Relaxed structures from a DFT study of the Σ51 (551)[1-10] symmetric tilt grain boundary in CsCl-type NiAl

They can include metastable forms and reference structures, such as a clean host or a free molecule. Learned potentials proposed many of the starting structures, and made any amorphous part.

The cleaved cell (62 Al and 62 Ni atoms), relaxed in r2SCAN:
124
Lattice="4.05 0 0 2.025 14.4613 0 0 0 38.4684" pbc="T T F"
Al 3.038 12.94 6.797
Ni 1.013 0.869 7.2
Ni 3.038 2.382 7.389
Al 1.013 3.676 7.361
Ni 3.038 5.114 7.719
Al 1.013 6.549 7.723
Ni 3.038 7.945 8.093
Al 5.063 9.393 8.119
Ni 3.038 10.858 8.395
Al 5.063 12.17 8.666
Al 3.038 0.53 8.858
Ni 3.038 13.596 9.005
Ni 1.013 1.992 9.294
Al 3.038 3.436 9.452
Ni 1.013 4.855 9.634
Al 3.038 6.276 9.795
Ni 5.063 7.694 10.016
Al 3.038 9.119 10.173
Ni 5.063 10.492 10.453
Al 3.038 11.895 10.673
Ni 5.063 13.37 10.846
Al 1.013 0.32 11.087
Ni 3.038 1.709 11.184
Al 1.013 3.169 11.437
Ni 3.038 4.603 11.616
Al 1.013 5.997 11.822
Ni 3.038 7.409 11.976
Al 5.063 8.777 12.23
Ni 3.038 10.187 12.446
Al 5.063 11.629 12.662
Ni 3.038 13.051 12.871
Al 3.038 0.048 13.053
Ni 1.013 1.486 13.237
Al 3.038 2.896 13.374
Ni 1.013 4.358 13.676
Al 3.038 5.746 13.822
Ni 1.013 7.06 14.09
Al 3.038 8.433 14.242
Ni 5.063 9.82 14.427
Al 3.038 11.321 14.648
Ni 5.063 12.82 14.863
Al 3.038 14.291 15.043
Ni 3.038 1.279 15.237
Al 1.013 2.658 15.395
Ni 3.038 4.087 15.505
Al 1.013 5.296 16.136
Ni 3.038 6.645 16.225
Al 5.063 8.081 16.32
Ni 3.038 9.455 16.391
Al 5.063 10.99 16.496
Ni 3.038 12.637 16.775
Al 5.063 14.098 17.055
Ni 1.013 1.092 17.248
Al 3.038 2.589 17.273
Al 3.038 4.999 18.448
Ni 1.013 6.469 18.361
Al 3.038 7.894 18.379
Ni 5.063 9.351 18.389
Al 3.038 10.757 18.391
Ni 5.063 12.14 18.49
Ni 1.013 3.159 18.928
Al 3.038 13.876 18.902
Al 3.038 1.5 19.5
Ni 5.063 13.703 20.19
Ni 3.038 12.067 20.344
Al 5.063 7.925 20.446
Ni 3.038 9.346 20.418
Al 5.063 10.761 20.399
Ni 3.038 6.514 20.494
Al 1.013 5.082 20.606
Ni 3.038 3.671 20.797
Al 1.013 2.321 21.307
Ni 3.038 0.994 21.808
Al 3.038 13.968 21.782
Ni 5.063 12.394 22.183
Ni 5.063 9.5 22.445
Al 3.038 10.94 22.369
Al 3.038 8.117 22.524
Ni 1.013 6.732 22.647
Al 3.038 5.36 22.753
Ni 1.013 4.042 23.077
Al 3.038 2.676 23.365
Ni 1.013 1.204 23.57
Al 5.063 14.173 23.843
Ni 3.038 12.741 24.025
Al 5.063 11.26 24.279
Ni 3.038 9.791 24.454
Al 5.063 8.411 24.592
Ni 3.038 7.02 24.731
Al 1.013 5.664 24.915
Ni 3.038 4.307 25.138
Al 1.013 2.874 25.349
Ni 3.038 1.448 25.557
Al 1.013 0.003 25.799
Ni 5.063 13.014 26.036
Al 3.038 11.583 26.223
Ni 5.063 10.139 26.439
Al 3.038 8.731 26.621
Ni 5.063 7.338 26.804
Al 3.038 5.947 26.972
Ni 1.013 4.554 27.158
Al 3.038 3.134 27.339
Ni 1.013 1.705 27.584
Al 3.038 0.27 27.796
Ni 3.038 13.309 28.026
Al 5.063 11.865 28.222
Ni 3.038 10.454 28.419
Al 5.063 9.033 28.631
Ni 3.038 7.62 28.798
Al 1.013 6.225 28.994
Ni 3.038 4.815 29.162
Al 1.013 3.413 29.342
Ni 3.038 1.999 29.502
Al 1.013 0.506 29.871
Ni 5.063 13.554 29.964
Ni 5.063 10.701 30.324
Al 3.038 12.161 30.31
Ni 5.063 7.882 30.723
Al 3.038 9.328 30.709
Ni 1.013 5.091 31.079
Al 3.038 6.516 31.093
Ni 1.013 2.352 31.419
Al 3.038 3.724 31.472
Al 3.038 0.938 31.671
